Relaxed structures from a DFT study of Co on Zn's site at the intrinsic stacking fault on (111) in ZnS (F-43m)

They can include metastable forms and reference structures, such as a clean host or a free molecule. Learned potentials proposed many of the starting structures, and made any amorphous part.

A guest at one site (CoS96Zn95, net moment 3 μB), relaxed in r2SCAN:
192
Lattice="11.4345 -6.6017 0 0 13.2034 0 0 0 24.9151" pbc="T T T"
S 5.717 -3.3 2.323
S 9.529 -3.301 2.323
S 0 0.001 2.29
S 3.81 0.001 2.323
S 7.623 0.001 2.323
S 1.906 3.301 2.323
S 5.717 3.302 2.323
S 9.53 3.302 2.323
S 0 6.602 2.323
S 3.811 6.602 2.323
S 7.624 6.603 2.323
S 1.905 9.904 2.323
Zn 7.623 -4.4 3.101
Zn 1.9 -1.096 3.094
Zn 5.716 -1.099 3.1
Zn 9.529 -1.101 3.1
Zn 0 2.195 3.094
Zn 3.812 2.201 3.101
Zn 7.624 2.202 3.1
Zn 1.906 5.501 3.1
Zn 5.718 5.503 3.1
Zn 9.534 5.505 3.094
Zn 0 8.803 3.101
Zn 3.811 8.804 3.1
S 7.623 -4.4 5.435
S 1.903 -1.098 5.43
S 5.717 -1.099 5.435
S 9.529 -1.1 5.435
S 0 2.199 5.43
S 3.812 2.202 5.435
S 7.624 2.201 5.435
S 1.906 5.502 5.435
S 5.718 5.503 5.435
S 9.531 5.504 5.43
S 0 8.803 5.435
S 3.811 8.803 5.435
Zn 9.529 -5.501 6.211
Zn 3.81 -2.199 6.21
Zn 7.622 -2.2 6.213
Zn 1.906 1.101 6.211
Zn 5.718 1.102 6.213
Zn 9.529 1.1 6.213
Zn 0 4.4 6.21
Zn 3.812 4.402 6.213
Zn 7.625 4.403 6.21
Zn 1.906 7.702 6.213
Zn 5.717 7.703 6.213
Zn 0 11.004 6.211
S 9.529 -5.501 8.546
S 3.81 -2.199 8.545
S 7.623 -2.2 8.547
S 1.905 1.101 8.546
S 5.717 1.101 8.547
S 9.529 1.101 8.547
S 0 4.401 8.545
S 3.812 4.402 8.547
S 7.624 4.402 8.545
S 1.906 7.702 8.547
S 5.717 7.703 8.547
S 0 11.004 8.546
Zn 5.716 -3.3 9.329
Zn 9.529 -3.3 9.329
Zn 0 0.001 9.329
Zn 3.811 0.001 9.329
Zn 7.623 0.001 9.33
Zn 1.906 3.301 9.329
Zn 5.718 3.302 9.329
Zn 9.529 3.302 9.329
Zn 0 6.601 9.329
Zn 3.811 6.602 9.33
Zn 7.623 6.603 9.329
Zn 1.905 9.903 9.329
S 5.717 -3.3 11.668
S 9.529 -3.3 11.668
S 0 0.001 11.668
S 3.811 0.001 11.668
S 7.623 0.001 11.668
S 1.905 3.302 11.668
S 5.717 3.302 11.668
S 9.529 3.302 11.668
S 0 6.602 11.668
S 3.811 6.602 11.668
S 7.623 6.602 11.668
S 1.906 9.903 11.668
Zn 9.529 -5.501 12.452
Zn 3.811 -2.2 12.453
Zn 7.623 -2.2 12.452
Zn 1.906 1.101 12.452
Zn 5.717 1.101 12.452
Zn 9.529 1.101 12.452
Zn 0 4.402 12.453
Zn 3.811 4.402 12.452
Zn 7.623 4.402 12.453
Zn 1.905 7.703 12.452
Zn 5.717 7.703 12.452
Zn 0 11.004 12.452
S 9.529 -5.501 14.79
S 3.812 -2.2 14.791
S 7.623 -2.2 14.79
S 1.906 1.101 14.79
S 5.717 1.101 14.79
S 9.529 1.101 14.79
S 0 4.402 14.791
S 3.811 4.402 14.79
S 7.623 4.402 14.791
S 1.906 7.703 14.79
S 5.717 7.703 14.79
S 0 11.004 14.79
Zn 5.718 -3.3 15.57
Zn 9.529 -3.3 15.57
Zn 0 0.001 15.569
Zn 3.811 0.001 15.57
Zn 7.623 0.001 15.569
Zn 1.906 3.302 15.57
Zn 5.717 3.301 15.57
Zn 9.529 3.302 15.57
Zn 0 6.603 15.57
Zn 3.811 6.602 15.569
Zn 7.623 6.602 15.57
Zn 1.906 9.903 15.57
S 5.719 -3.301 17.904
S 9.529 -3.3 17.904
S 0 0.001 17.903
S 3.811 0 17.904
S 7.623 0.001 17.903
S 1.905 3.302 17.904
S 5.716 3.301 17.904
S 9.528 3.302 17.904
S 0 6.604 17.904
S 3.811 6.602 17.903
S 7.623 6.602 17.904
S 1.906 9.904 17.904
Zn 7.625 -4.401 18.684
Zn 1.905 -1.099 18.682
Zn 5.718 -1.1 18.681
Zn 9.529 -1.099 18.681
Zn 0 2.201 18.682
Zn 3.81 2.2 18.684
Zn 7.622 2.201 18.681
Zn 1.906 5.503 18.681
Zn 5.717 5.502 18.681
Zn 9.529 5.502 18.682
Zn 0 8.805 18.684
Zn 3.812 8.803 18.681
S 7.627 -4.403 21.02
S 1.906 -1.099 21.017
S 5.718 -1.1 21.015
S 9.529 -1.098 21.015
S 0 2.201 21.017
S 3.808 2.199 21.02
S 7.622 2.201 21.015
S 1.905 5.504 21.015
S 5.716 5.501 21.015
S 9.529 5.502 21.017
S 0 8.807 21.02
S 3.813 8.803 21.015
Zn 9.532 -5.503 21.801
Zn 3.812 -2.2 21.793
Zn 7.624 -2.2 21.793
Zn 1.902 1.099 21.801
Zn 5.716 1.1 21.793
Zn 9.528 1.102 21.793
Zn 0 4.402 21.793
Zn 3.81 4.402 21.793
Zn 7.623 4.402 21.793
Zn 1.906 7.704 21.794
Zn 5.718 7.702 21.794
Zn 0 11.008 21.801
S 9.556 -5.516 24.138
S 3.812 -2.2 24.127
S 7.627 -2.203 24.128
S 1.879 1.085 24.138
S 5.713 1.099 24.128
S 9.529 1.106 24.128
S 0 4.402 24.127
S 3.808 4.399 24.128
S 7.623 4.402 24.127
S 1.905 7.707 24.128
S 5.721 7.701 24.128
S 0 11.035 24.138
Zn 5.717 -3.3 24.904
Zn 9.532 -3.308 24.903
Co 0 0.001 24.905
Zn 3.803 0.002 24.903
Zn 7.623 0.001 24.904
Zn 1.903 3.294 24.903
Zn 5.717 3.302 24.904
Zn 9.534 3.308 24.903
Zn 0 6.603 24.904
Zn 3.811 6.602 24.904
Zn 7.631 6.604 24.903
Zn 1.901 9.91 24.903
